Relaxed surfaces of YC2 (I4/mmm)

Miller indices refer to the conventional cell with roughly a = 3.6 Å, c = 6.2 Å. A slab's termination, or an adsorbate's site, needn't be the most stable one. Unless it was free, the lattice is the bulk crystal's, which may come from another functional.

A (110) slab (12 C and 6 Y atoms), relaxed in r2SCAN+rVV10:
18
Lattice="4.0304 0 0 -0.7044 3.9683 0 0 0 28.2446" pbc="T T F"
C 2.155 1.572 7.582
C 1.171 2.396 7.582
Y 0 0 7.789
C 3.53 0.419 10.243
C -0.204 3.549 10.243
Y 1.663 1.984 10.263
Y 0 0 12.813
C 2.158 1.569 12.835
C 1.168 2.399 12.835
C 3.535 0.415 15.41
Y 1.663 1.984 15.432
C -0.209 3.553 15.41
Y 0 0 17.981
C 2.163 1.565 18.001
C 1.163 2.404 18.001
Y 1.663 1.984 20.455
C 3.538 0.412 20.663
C -0.212 3.556 20.663
